Relaxed point defects in RbInO2 (Pbca)

Each is one defect in a periodic cell, named by the atoms that it adds and removes. Nearby atoms may have rearranged, and its site needn't be the most stable one. Unless it was free, the lattice is the bulk crystal's, which may come from another functional.

One O vacancy (In32O63Rb32, charge +2), loosely relaxed in r2SCAN:
127
Lattice="12.0966 0 0 0 12.0987 0 0 0 17.0149" pbc="T T T"
O 3.522 3.942 0.056
O 8.802 8.134 0.088
O 5.705 9.755 0.104
O 9.689 3.83 0.245
O 11.686 9.747 0.288
In 2.268 2.386 0.409
Rb 4.786 0.06 0.969
Rb 10.604 0.196 1.022
In 7.934 3.168 1.107
Rb 4.598 6.281 1.121
Rb 10.822 6.262 1.137
In 7.367 9.146 1.143
In 1.362 9.214 1.171
O 2.294 10.998 1.604
O 6.912 4.843 1.741
O 8.239 10.936 1.676
O 2.3 1.966 2.4
O 8.399 1.984 2.714
O 6.846 8.022 2.783
O 0.992 8.171 2.918
Rb 4.908 3.117 3.04
In 1.646 0.135 3.122
Rb 11.045 3.192 3.062
Rb 10.321 9.321 3.086
Rb 4.362 9.412 3.134
In 7.713 0.101 3.215
In 7.55 6.134 3.215
O 9.539 5.732 3.545
O 5.7 11.923 3.523
O 3.495 5.56 3.632
O 11.78 11.82 3.584
In 1.913 6.758 4.02
O 8.726 11.755 4.945
O 2.63 12.002 4.912
O 0.447 5.721 4.954
O 6.567 5.789 5.016
Rb 1.907 3.224 5.228
In 4.639 0.149 5.259
In 10.683 0.156 5.302
In 10.55 6.19 5.292
Rb 7.936 3.213 5.399
In 4.591 6.011 5.367
Rb 7.348 9.209 5.461
Rb 1.035 9.655 5.501
O 3.42 7.803 5.576
O 11.303 2.074 5.724
O 10.088 8.147 5.723
O 5.267 2.02 5.826
O 5.142 10.762 6.586
O 3.815 4.845 6.846
O 9.944 4.937 6.794
O 11.185 11.056 6.906
In 4.128 9.082 7.198
In 10.822 3.173 7.394
In 10.301 9.259 7.441
Rb 7.47 0.154 7.45
Rb 1.473 0.317 7.488
In 4.758 3.117 7.487
Rb 1.447 6.193 7.606
Rb 7.619 6.177 7.567
O 2.461 9.805 8.143
O 5.594 8.189 8.325
O 8.533 9.828 8.316
O 9.398 2.215 8.533
O 0.351 3.82 8.454
O 6.405 3.843 8.458
O 3.419 2.181 8.722
O 11.569 8.347 8.773
In 7.14 8.918 9.528
In 1.723 2.89 9.642
In 7.772 2.853 9.615
Rb 4.567 5.886 9.554
Rb 10.571 5.853 9.586
In 1.249 8.966 9.584
Rb 4.38 11.788 9.555
Rb 10.417 11.937 9.561
O 6.755 1.146 10.202
O 0.748 1.16 10.207
O 2.247 7.277 10.21
O 8.185 7.272 10.208
O 6.574 10.099 11.131
O 2.209 4.092 11.227
O 8.284 4.052 11.208
O 0.932 10.084 11.276
Rb 4.802 2.827 11.524
Rb 10.237 8.895 11.536
Rb 10.844 2.767 11.625
In 1.624 6.001 11.699
In 7.666 5.955 11.702
In 1.321 12.038 11.749
In 7.209 11.967 11.748
Rb 4.068 8.9 11.842
O 9.196 0.247 12.127
O 5.709 6.468 12.062
O 11.766 6.491 12.103
O 3.239 0.493 12.278
O 0.172 0.407 13.391
O 2.683 6.418 13.435
O 8.718 6.371 13.435
O 6.202 0.322 13.531
Rb 1.791 2.853 13.747
Rb 7.857 2.772 13.783
In 4.663 5.956 13.751
In 10.698 5.967 13.79
Rb 1.071 8.785 13.826
Rb 7.246 8.822 13.8
In 10.333 11.972 13.8
In 4.23 0.025 14.016
O 5.243 4.01 14.142
O 11.283 4.034 14.211
O 9.9 10.035 14.367
O 3.594 10.234 14.526
O 9.795 1.165 15.314
O 5.251 7.207 15.275
O 11.314 7.136 15.376
O 3.595 1.35 15.66
In 10.811 2.873 15.824
Rb 1.248 11.628 15.813
In 4.94 3.005 15.875
Rb 1.615 5.806 15.934
In 4.269 8.89 15.941
Rb 7.656 5.857 16.005
In 10.365 8.863 15.99
Rb 7.55 11.834 15.965
O 0.406 2.148 16.753
O 6.592 2.278 16.815
O 2.661 8.163 17.008

One Rb vacancy (In32O64Rb31, charge -1), relaxed in r2SCAN:
127
Lattice="12.0966 0 0 0 12.0987 0 0 0 17.0149" pbc="T T T"
O 5.598 9.94 0.146
O 11.701 9.905 0.075
O 9.469 3.811 0.172
Rb 10.628 0.229 1.046
In 1.772 3.178 1.038
Rb 4.461 6.035 1.037
Rb 10.523 6.252 1.029
In 1.239 9.211 1.116
In 7.3 9.27 1.079
Rb 4.58 0.379 1.196
In 7.76 3.187 1.168
O 8.281 10.99 1.649
O 0.827 4.908 1.659
O 6.921 4.99 1.658
O 2.26 10.898 1.715
O 2.155 1.977 2.636
O 8.339 1.987 2.73
O 0.673 8.069 2.727
O 6.94 8.155 2.754
Rb 10.946 3.26 3.131
Rb 4.236 9.193 3.092
Rb 10.179 9.277 3.142
In 1.637 0.08 3.198
In 7.704 0.088 3.225
In 1.351 6.179 3.195
In 7.433 6.213 3.21
O 3.344 5.914 3.542
O 9.404 5.719 3.561
O 5.768 11.634 3.625
O 11.777 11.684 3.579
O 0.321 5.644 4.905
O 8.782 11.711 4.923
O 2.697 11.853 4.942
O 6.444 5.97 5.002
Rb 2.035 3.207 5.17
Rb 7.719 3.334 5.228
In 4.697 0.076 5.299
In 10.745 0.083 5.298
In 4.42 6.134 5.268
In 10.454 6.133 5.282
Rb 7.217 9.247 5.412
Rb 1.188 9.322 5.358
O 11.409 1.977 5.77
O 3.73 8.007 5.84
O 9.895 8.055 5.771
O 5.418 1.869 5.986
O 3.857 4.834 6.766
O 9.849 4.849 6.772
O 5.239 10.878 6.814
O 11.316 10.936 6.839
Rb 7.59 0.219 7.426
In 10.851 3.15 7.362
Rb 1.493 6.209 7.426
In 4.259 9.181 7.426
In 10.336 9.214 7.405
Rb 1.56 0.245 7.475
In 4.809 3.142 7.458
Rb 7.55 6.247 7.521
O 0.381 3.831 8.431
O 2.595 9.897 8.408
O 8.649 9.872 8.38
O 6.435 3.878 8.484
O 9.505 2.225 8.616
O 11.669 8.248 8.63
O 3.467 2.26 8.74
O 5.594 8.275 8.704
Rb 4.543 5.841 9.544
Rb 10.614 5.827 9.535
Rb 4.541 11.886 9.511
Rb 10.545 11.904 9.536
In 1.741 2.893 9.643
In 7.834 2.889 9.61
In 1.249 8.922 9.606
In 7.305 8.939 9.618
O 0.801 1.146 10.214
O 6.879 1.156 10.192
O 2.198 7.181 10.18
O 8.274 7.214 10.202
O 8.315 4.052 11.241
O 2.166 4.015 11.314
O 0.788 10.065 11.252
O 6.874 10.084 11.268
Rb 4.835 2.772 11.605
Rb 10.934 2.829 11.628
Rb 4.196 8.869 11.61
Rb 10.243 8.863 11.623
In 1.62 5.958 11.732
In 7.662 5.953 11.711
In 1.399 11.981 11.722
In 7.457 12.008 11.724
O 3.393 0.248 12.055
O 9.432 0.365 12.075
O 5.693 6.412 12.072
O 11.738 6.395 12.077
O 6.393 0.341 13.436
O 2.687 6.444 13.43
O 8.704 6.405 13.436
O 0.373 0.302 13.465
In 4.654 5.962 13.804
In 10.677 5.964 13.795
In 4.428 11.946 13.798
In 10.477 12.01 13.802
Rb 7.899 2.825 13.877
Rb 1.169 8.903 13.903
Rb 7.21 8.863 13.915
Rb 1.809 2.819 13.996
O 5.266 4.035 14.205
O 9.877 10.087 14.235
O 11.224 4.035 14.267
O 3.847 10.03 14.28
O 3.868 1.111 15.315
O 9.862 1.154 15.316
O 11.259 7.222 15.313
O 5.234 7.188 15.356
In 4.794 2.876 15.838
In 10.79 2.894 15.927
In 10.322 8.963 15.896
Rb 7.592 5.84 15.984
Rb 1.505 5.901 15.953
In 4.284 8.92 15.96
Rb 1.526 11.906 16.021
Rb 7.489 11.955 15.992
O 0.399 2.23 16.844
O 6.488 2.304 16.834
O 3.279 3.836 16.824
O 8.614 8.32 16.831
O 2.609 8.25 16.941

One In vacancy (In31O64Rb32, charge -3), loosely relaxed in r2SCAN:
127
Lattice="12.0966 0 0 0 12.0987 0 0 0 17.0149" pbc="T T T"
O 6.36 2.229 0.02
O 11.722 9.844 0.029
O 9.397 3.735 0.07
O 5.627 9.916 0.116
Rb 10.753 0.141 1.044
Rb 10.43 6.167 1.017
Rb 4.61 6.278 1.023
In 1.297 9.258 1.086
In 7.309 9.259 1.095
Rb 4.635 0.249 1.196
In 7.757 3.165 1.182
Rb 2.682 3.254 1.418
O 2.196 11.03 1.618
O 6.992 4.998 1.697
O 8.344 10.947 1.668
O 0.65 5.036 1.882
O 8.375 1.953 2.731
O 6.889 8.125 2.745
Rb 11.067 3.125 2.805
O 0.828 8.286 2.823
In 7.727 0.063 3.233
Rb 4.135 9.151 3.213
Rb 10.257 9.292 3.187
In 7.48 6.224 3.258
In 1.326 6.311 3.254
In 1.807 11.944 3.446
O 3.354 5.906 3.499
O 9.461 5.777 3.621
O 5.829 11.541 3.638
O 11.846 11.861 3.595
O 3.122 1.419 3.665
O 8.829 11.676 4.919
O 6.44 5.949 5.011
O 2.805 11.012 5.023
In 4.511 0.196 5.085
O 0.431 6.084 5.14
Rb 7.793 3.325 5.188
Rb 1.852 3.397 5.249
In 4.407 6.104 5.246
In 10.766 0.111 5.314
In 10.493 6.178 5.353
Rb 7.151 9.323 5.417
Rb 1.056 8.998 5.587
O 11.358 2.036 5.766
O 5.485 1.851 5.934
O 3.701 7.936 5.89
O 9.821 8.073 5.871
O 3.854 4.81 6.753
O 9.853 4.874 6.812
O 5.138 11.093 6.766
O 11.315 10.951 6.857
In 4.207 9.357 7.262
Rb 1.657 0.148 7.378
Rb 7.511 0.245 7.375
In 4.824 3.108 7.391
In 10.822 3.155 7.396
Rb 7.548 6.28 7.501
In 10.317 9.249 7.471
Rb 1.581 6.201 7.632
O 0.371 3.812 8.439
O 2.579 9.858 8.448
O 6.394 3.884 8.503
O 5.63 8.412 8.469
O 8.67 9.922 8.492
O 3.45 2.229 8.649
O 9.475 2.218 8.631
O 11.646 8.306 8.745
Rb 4.618 6.018 9.438
Rb 10.533 11.919 9.546
In 1.749 2.825 9.604
In 7.814 2.915 9.627
Rb 10.494 5.839 9.6
In 7.222 8.979 9.611
Rb 4.528 11.863 9.555
In 1.275 8.921 9.704
O 0.85 1.043 10.13
O 6.857 1.202 10.265
O 2.228 7.185 10.299
O 8.061 7.213 10.259
O 8.402 4.138 11.173
O 2.051 3.933 11.307
O 6.72 10.116 11.251
O 0.872 10.041 11.385
Rb 4.825 2.945 11.533
Rb 11.047 2.792 11.585
Rb 10.242 8.802 11.576
In 1.438 11.996 11.747
In 1.632 5.897 11.794
In 7.489 5.91 11.788
In 7.411 11.992 11.751
Rb 4.182 8.717 11.912
O 9.403 0.287 12.093
O 3.409 0.384 12.091
O 5.493 6.2 12.122
O 11.736 6.356 12.082
O 0.343 0.452 13.401
O 8.683 6.47 13.384
O 6.43 0.224 13.532
O 2.631 6.254 13.548
Rb 8.21 2.741 13.726
In 10.625 5.899 13.763
In 10.513 11.948 13.795
In 4.416 12.034 13.837
Rb 7.306 8.938 13.905
O 5.825 3.997 13.984
Rb 1.16 8.768 14.044
Rb 1.811 2.959 14.099
In 4.597 5.729 14.061
O 10.996 3.921 14.175
O 10.045 9.979 14.165
O 3.678 10.189 14.381
O 5.335 7.36 15.139
O 3.902 1.272 15.315
O 11.2 7.101 15.336
O 9.919 1.024 15.364
In 5.054 2.972 15.624
In 10.852 2.811 15.94
Rb 7.6 5.822 15.912
In 4.285 8.94 15.911
In 10.334 8.891 15.883
O 3.837 4.591 15.963
Rb 1.515 12.051 15.999
Rb 7.518 11.992 16.073
Rb 1.37 5.729 16.215
O 8.615 8.308 16.831
O 0.462 2.363 16.873
O 2.608 8.236 16.885

One In vacancy (In31O64Rb32, charge -2, atomic moments summing to 0.8 μB), loosely relaxed in r2SCAN:
127
Lattice="12.0966 0 0 0 12.0987 0 0 0 17.0149" pbc="T T T"
O 9.339 3.874 0.024
O 6.244 2.298 0.08
O 0.286 2.405 0.129
O 5.603 9.91 0.181
Rb 4.346 6.012 0.866
Rb 10.376 6.289 1.037
Rb 10.767 0.104 1.124
Rb 4.46 0.284 1.084
In 7.742 3.228 1.125
In 1.266 9.213 1.079
In 7.315 9.275 1.111
O 6.832 4.99 1.696
O 0.621 5.058 1.658
O 2.148 10.965 1.714
O 8.341 10.976 1.672
O 8.309 2.02 2.69
O 0.698 8.085 2.703
Rb 11.092 3.149 2.843
O 7.056 8.173 2.831
Rb 4.234 9.183 3.101
In 7.677 0.111 3.194
Rb 4.895 3.258 3.248
In 1.361 6.18 3.189
In 7.428 6.197 3.245
Rb 10.169 9.275 3.222
O 3.332 5.699 3.542
O 5.739 11.704 3.541
O 9.39 5.662 3.625
In 1.807 11.84 3.562
O 11.855 11.675 3.7
O 3.022 1.362 3.926
O 6.339 5.695 4.921
O 8.758 11.756 4.903
O 0.378 5.885 4.999
In 4.506 0.213 5.134
O 2.872 10.877 5.095
In 10.711 0.094 5.334
Rb 8.023 3.236 5.274
In 4.36 6.123 5.297
In 10.463 6.14 5.318
Rb 1.757 3.347 5.451
Rb 0.964 8.964 5.471
Rb 7.185 9.389 5.498
O 11.226 2.054 5.727
O 5.484 1.982 5.813
O 3.649 7.969 5.773
O 9.858 8.055 5.839
O 3.824 4.833 6.807
O 5.188 11.158 6.78
O 9.885 4.898 6.852
O 11.264 10.96 6.887
In 4.136 9.436 7.123
Rb 1.611 0.156 7.378
Rb 7.539 0.28 7.43
In 4.841 3.124 7.38
In 10.821 3.151 7.417
Rb 7.499 6.23 7.431
In 10.3 9.229 7.475
Rb 1.495 6.229 7.584
O 5.638 8.429 8.244
O 0.412 3.787 8.389
O 2.575 9.89 8.403
O 6.4 3.865 8.519
O 8.645 9.926 8.459
O 3.442 2.189 8.575
O 9.474 2.216 8.643
O 11.638 8.294 8.725
Rb 4.623 6.063 9.408
In 7.159 8.955 9.515
In 1.79 2.839 9.591
Rb 10.467 5.851 9.574
Rb 4.526 11.842 9.554
Rb 10.546 11.903 9.579
In 7.823 2.916 9.656
In 1.267 8.955 9.659
O 0.849 1.09 10.157
O 2.212 7.21 10.217
O 7.996 7.181 10.159
O 6.86 1.202 10.283
O 8.417 4.145 11.186
O 6.735 10.091 11.186
O 2.115 3.982 11.267
O 0.805 10.075 11.325
Rb 4.852 2.94 11.54
Rb 11.051 2.857 11.563
Rb 10.18 8.782 11.558
In 1.648 5.947 11.743
In 1.423 12.002 11.745
In 7.429 11.956 11.731
In 7.49 5.925 11.756
Rb 4.151 8.709 11.914
O 11.731 6.3 12.042
O 3.403 0.342 12.076
O 9.399 0.363 12.117
O 5.497 6.208 12.093
O 8.711 6.545 13.312
O 0.364 0.421 13.445
O 2.674 6.447 13.437
O 6.447 0.134 13.526
Rb 8.209 2.715 13.664
In 10.623 5.927 13.737
In 4.422 11.992 13.813
In 10.508 11.986 13.805
Rb 7.249 8.967 13.898
Rb 1.823 2.928 13.98
O 5.921 4.028 14.016
In 4.579 5.737 14.007
Rb 1.141 8.839 14.007
O 11.092 3.971 14.231
O 9.957 10.041 14.16
O 3.679 10.169 14.42
O 5.316 7.319 15.184
O 3.908 1.257 15.259
O 11.174 7.139 15.307
O 9.981 1.055 15.427
In 5.025 2.973 15.567
O 3.702 4.532 15.637
In 10.327 8.934 15.848
Rb 7.595 5.885 15.854
In 4.29 8.915 15.943
In 10.781 2.894 15.962
Rb 1.501 0.04 16.072
Rb 1.345 5.717 16.08
Rb 7.49 12.047 16.104
O 8.619 8.365 16.825
O 11.785 9.881 16.943
O 2.661 8.194 16.985

One interstitial O atom (In32O65Rb32, charge -2), loosely relaxed in r2SCAN:
129
Lattice="12.0966 0 0 0 12.0987 0 0 0 17.0149" pbc="T T T"
O 5.722 9.894 0.031
O 8.779 8.26 0.052
O 9.629 3.694 0.287
O 3.584 3.756 0.354
Rb 4.551 6.226 1.032
Rb 10.679 6.161 1.028
Rb 10.521 11.971 1.049
Rb 4.605 0.242 1.136
In 7.818 3.167 1.067
In 1.29 9.237 1.061
In 7.297 9.2 1.136
In 1.766 2.981 1.194
O 6.983 4.979 1.616
O 0.347 1.51 1.662
O 2.268 10.895 1.717
O 8.16 10.932 1.803
O 0.858 4.755 1.881
O 0.683 8.011 2.599
O 2.839 1.922 2.752
O 7.935 2.076 2.805
O 6.782 8.072 2.767
In 1.488 0.29 3.003
Rb 10.772 3.204 3.079
Rb 4.998 3.398 3.122
Rb 4.147 9.247 3.108
In 1.397 6.176 3.219
In 7.461 6.179 3.211
Rb 10.164 9.111 3.152
In 7.596 0.113 3.303
O 3.408 5.92 3.559
O 9.46 5.889 3.556
O 11.789 11.399 3.671
O 5.685 11.583 3.69
O 6.397 5.722 4.931
O 2.477 11.9 4.892
O 0.386 5.886 5.01
O 8.722 11.867 4.998
Rb 1.869 3.202 5.144
In 4.455 0.157 5.204
Rb 1.158 9.393 5.207
In 10.756 0.028 5.266
In 4.426 6.208 5.31
In 10.482 6.179 5.317
Rb 7.844 3.212 5.438
Rb 7.124 9.37 5.384
O 5.223 2.012 5.737
O 11.349 1.959 5.765
O 3.809 8.11 5.808
O 9.754 8.039 5.864
O 9.884 4.847 6.77
O 3.809 4.904 6.781
O 5.077 11.059 6.815
O 11.275 10.954 6.899
In 10.854 3.124 7.372
In 4.746 3.162 7.356
Rb 7.539 6.279 7.434
In 10.305 9.232 7.436
In 4.227 9.295 7.421
Rb 1.532 0.231 7.468
Rb 7.494 0.224 7.458
Rb 1.482 6.239 7.504
O 6.467 3.804 8.3
O 0.379 3.807 8.439
O 8.631 9.936 8.412
O 2.592 9.927 8.496
O 5.613 8.319 8.595
O 3.45 2.244 8.656
O 9.495 2.259 8.658
O 11.613 8.26 8.695
Rb 10.561 5.814 9.501
Rb 4.558 5.851 9.514
In 1.766 2.888 9.64
In 7.781 2.903 9.589
In 1.214 8.928 9.631
In 7.286 8.956 9.604
Rb 4.507 11.931 9.566
Rb 10.535 11.912 9.57
O 8.216 7.199 10.143
O 6.888 1.153 10.216
O 2.199 7.208 10.195
O 0.815 1.171 10.289
O 2.337 4.097 11.197
O 6.824 10.103 11.241
O 8.144 4.051 11.252
O 0.775 10.034 11.304
Rb 10.814 2.816 11.569
Rb 4.156 8.885 11.588
Rb 4.911 2.808 11.654
In 1.638 5.967 11.737
In 7.627 5.995 11.712
Rb 10.245 8.776 11.686
In 7.462 12 11.75
In 1.399 11.943 11.757
O 11.715 6.18 12.026
O 3.378 0.299 12.108
O 5.645 6.414 12.059
O 9.435 0.322 12.153
O 8.716 6.581 13.355
O 0.391 0.183 13.515
O 6.405 0.307 13.466
O 2.656 6.451 13.463
Rb 1.907 2.739 13.736
In 10.621 5.857 13.753
In 4.63 5.962 13.808
In 4.426 11.967 13.845
Rb 7.135 8.949 13.877
In 10.495 11.946 13.875
Rb 7.921 2.776 13.973
Rb 1.227 8.951 14.101
O 10.629 3.867 14.157
O 5.104 4.008 14.233
O 3.969 9.994 14.216
O 9.766 10.048 14.286
O 11.257 7.088 15.27
O 5.304 7.168 15.334
O 3.858 1.12 15.358
O 10.063 1.038 15.488
In 4.742 2.902 15.948
In 10.337 8.842 15.853
In 4.329 8.904 15.919
In 10.962 2.858 15.967
Rb 7.712 5.86 15.959
Rb 7.555 11.921 16.016
Rb 1.604 5.751 16.089
Rb 1.347 0.139 16.207
O 0.854 3.028 16.228
O 6.599 2.337 16.667
O 11.863 9.82 16.815
O 2.692 8.233 16.931

One interstitial O atom (In32O65Rb32, charge -1, atomic moments summing to 0.9 μB), loosely relaxed in r2SCAN:
129
Lattice="12.0966 0 0 0 12.0987 0 0 0 17.0149" pbc="T T T"
O 8.754 8.262 0.017
O 5.691 9.882 0.065
O 9.678 3.666 0.348
O 3.634 3.732 0.377
Rb 4.552 6.243 1.024
Rb 10.651 6.191 1.029
Rb 10.531 0.011 1.109
Rb 4.606 0.211 1.084
In 1.772 3.109 1.097
In 7.833 3.16 1.084
In 1.28 9.218 1.054
In 7.305 9.209 1.127
O 6.959 4.954 1.624
O 2.285 10.875 1.721
O 0.527 1.53 1.817
O 0.839 4.807 1.822
O 8.197 10.948 1.761
O 0.705 8.025 2.629
O 2.628 1.951 2.727
O 7.991 2.063 2.814
O 6.826 8.078 2.77
In 1.532 0.123 3.117
Rb 10.786 3.268 3.135
Rb 4.968 3.357 3.117
Rb 10.163 9.119 3.14
Rb 4.171 9.225 3.121
In 1.399 6.177 3.221
In 7.456 6.167 3.208
In 7.609 0.099 3.282
O 3.399 5.852 3.553
O 9.453 5.862 3.56
O 5.674 11.62 3.643
O 11.786 11.39 3.701
O 6.384 5.698 4.915
O 2.555 11.849 4.918
O 0.377 5.835 4.99
O 8.71 11.814 4.984
In 10.726 0.015 5.299
In 4.539 0.105 5.263
Rb 1.823 3.221 5.25
In 4.417 6.181 5.307
In 10.477 6.166 5.32
Rb 1.124 9.317 5.297
Rb 7.839 3.209 5.442
Rb 7.159 9.338 5.409
O 5.193 2.009 5.725
O 11.319 1.949 5.753
O 3.797 8.086 5.793
O 9.783 8.039 5.854
O 9.879 4.841 6.774
O 3.797 4.887 6.781
O 5.143 11 6.837
O 11.27 10.942 6.911
In 10.843 3.116 7.374
In 4.748 3.155 7.364
Rb 7.537 6.266 7.438
In 4.232 9.249 7.423
Rb 1.526 0.217 7.484
Rb 7.532 0.218 7.479
Rb 1.479 6.244 7.505
In 10.299 9.216 7.453
O 6.473 3.798 8.286
O 0.403 3.793 8.382
O 8.624 9.925 8.411
O 2.592 9.913 8.464
O 3.451 2.227 8.65
O 5.617 8.279 8.592
O 9.498 2.25 8.666
O 11.628 8.255 8.689
Rb 4.556 5.838 9.519
Rb 10.574 5.815 9.508
In 1.765 2.887 9.622
In 7.781 2.907 9.589
In 1.221 8.935 9.63
In 7.276 8.948 9.603
Rb 4.506 11.916 9.57
Rb 10.538 11.906 9.58
O 8.23 7.203 10.141
O 6.875 1.163 10.212
O 2.211 7.218 10.193
O 0.812 1.169 10.263
O 2.305 4.097 11.185
O 8.158 4.061 11.242
O 6.815 10.11 11.233
O 0.782 10.054 11.294
Rb 4.898 2.818 11.646
Rb 10.821 2.821 11.551
Rb 4.163 8.885 11.599
In 1.636 5.976 11.725
In 7.629 6 11.703
Rb 10.236 8.813 11.659
In 1.397 11.965 11.75
In 7.45 12.008 11.742
O 11.723 6.259 12.037
O 3.369 0.333 12.108
O 5.648 6.416 12.055
O 9.422 0.339 12.15
O 8.698 6.595 13.358
O 0.387 0.228 13.506
O 6.394 0.308 13.463
O 2.656 6.433 13.458
Rb 1.908 2.755 13.718
In 10.614 5.921 13.745
In 4.635 5.97 13.8
In 4.414 11.986 13.839
Rb 7.9 2.78 13.914
Rb 7.141 8.953 13.873
In 10.496 11.96 13.858
O 10.605 3.917 14.122
Rb 1.207 8.956 14.054
O 5.124 4.019 14.241
O 3.932 10.024 14.231
O 9.793 10.062 14.282
O 11.254 7.119 15.291
O 5.293 7.177 15.332
O 3.85 1.134 15.368
O 10.074 1.046 15.491
In 4.783 2.893 15.931
In 10.901 2.901 15.896
In 4.316 8.91 15.91
In 10.336 8.883 15.874
Rb 1.577 5.789 16.019
Rb 7.696 5.865 15.953
Rb 7.579 11.91 15.991
Rb 1.363 0.114 16.177
O 0.812 2.999 16.226
O 6.617 2.317 16.688
O 2.661 8.233 16.9
O 11.81 9.875 16.907

One interstitial Rb atom (In32O64Rb33, charge +1), loosely relaxed in r2SCAN:
129
Lattice="12.0966 0 0 0 12.0987 0 0 0 17.0149" pbc="T T T"
O 9.546 3.651 0.02
O 5.777 9.946 0.045
O 6.358 2.236 0.134
O 2.925 8.1 0.074
O 8.93 8.422 0.059
O 3.512 3.957 0.215
Rb 10.577 11.219 0.626
Rb 4.482 0.173 1.042
In 1.338 9.033 0.953
In 1.83 3.228 1.1
In 7.87 3.2 1.111
Rb 10.537 6.109 1.077
Rb 4.725 6.284 1.1
In 7.371 9.255 1.128
O 2.03 10.862 1.574
O 7.157 5.033 1.659
Rb 11.07 1.906 1.804
O 8.272 10.967 1.849
O 0.613 4.558 2.133
O 2.24 1.83 2.545
O 0.626 7.952 2.547
O 6.768 8.11 2.719
O 8.371 2.149 2.825
Rb 4.946 3.269 2.976
Rb 4.185 9.335 3.024
In 1.574 12.071 3.165
In 7.717 0.23 3.271
In 1.305 6.156 3.272
In 7.496 6.259 3.269
Rb 10.189 9.167 3.352
O 11.641 11.816 3.493
O 3.287 5.703 3.553
O 5.734 11.864 3.568
O 9.493 6.264 3.695
Rb 10.616 3.79 4.033
O 2.664 11.606 4.833
O 6.354 5.614 4.851
Rb 1.968 3.227 5.132
O 0.326 6.105 5.103
O 8.704 11.982 5.059
In 4.588 0.146 5.235
In 4.405 6.177 5.233
In 10.726 0.123 5.325
Rb 7.103 9.424 5.299
In 10.448 6.46 5.533
Rb 1.235 9.182 5.483
O 4.896 2.139 5.622
Rb 7.651 3.141 5.572
O 4.012 8.158 5.618
O 11.503 1.95 5.93
O 9.53 8.175 6.091
O 9.903 4.826 6.677
O 3.813 4.988 6.804
O 11.331 10.911 6.782
O 5.179 11.071 6.817
In 4.302 9.269 7.324
Rb 1.593 0.22 7.424
In 4.681 3.208 7.364
Rb 7.473 6.271 7.413
In 10.849 3.151 7.476
Rb 7.561 0.158 7.601
Rb 1.485 6.155 7.627
In 10.307 9.328 7.591
O 6.463 3.75 8.223
O 2.554 9.795 8.242
O 5.692 8.342 8.503
O 3.415 2.245 8.628
O 9.42 2.23 8.617
O 0.284 3.856 8.641
O 11.699 8.246 8.648
O 8.785 10.06 8.755
Rb 4.632 5.913 9.49
Rb 10.528 5.859 9.548
In 7.731 2.899 9.589
In 1.304 8.908 9.601
In 7.268 8.989 9.641
Rb 4.441 11.91 9.573
Rb 10.63 11.979 9.579
In 1.777 2.881 9.672
O 8.177 7.213 10.135
O 0.898 1.103 10.199
O 2.3 7.221 10.243
O 6.79 1.2 10.259
O 8.214 4.07 11.2
O 2.328 4.035 11.271
O 0.894 10.049 11.252
O 6.679 10.123 11.25
Rb 10.861 2.741 11.393
Rb 10.286 8.82 11.512
Rb 4.879 2.852 11.726
In 1.712 5.938 11.739
In 7.616 5.984 11.684
Rb 4.173 8.874 11.728
In 1.438 11.968 11.749
In 7.407 11.992 11.722
O 11.811 6.346 12.024
O 5.637 6.354 12.044
O 9.385 0.307 12.111
O 3.391 0.364 12.145
O 8.74 6.491 13.331
O 0.329 0.298 13.424
O 6.433 0.298 13.506
O 2.708 6.322 13.519
In 10.651 5.772 13.613
Rb 1.82 2.792 13.837
Rb 7.962 2.783 13.787
In 4.712 5.956 13.843
Rb 7.245 8.973 13.834
In 10.475 11.875 13.779
O 10.951 3.766 13.928
Rb 1.217 8.828 13.855
In 4.447 12.018 13.856
O 9.927 9.914 14.156
O 5.412 4.086 14.376
O 3.781 10.128 14.367
O 3.882 1.233 15.343
O 11.153 6.755 15.338
O 5.405 7.264 15.267
O 10.048 0.898 15.473
In 10.856 2.787 15.703
In 10.417 8.622 15.664
Rb 7.761 5.929 15.94
In 4.394 8.933 15.921
Rb 1.522 11.97 15.929
In 4.814 2.951 15.976
Rb 1.587 5.86 16.027
Rb 7.477 12.029 16.061
O 0.037 9.471 16.45
O 0.605 2.557 16.586
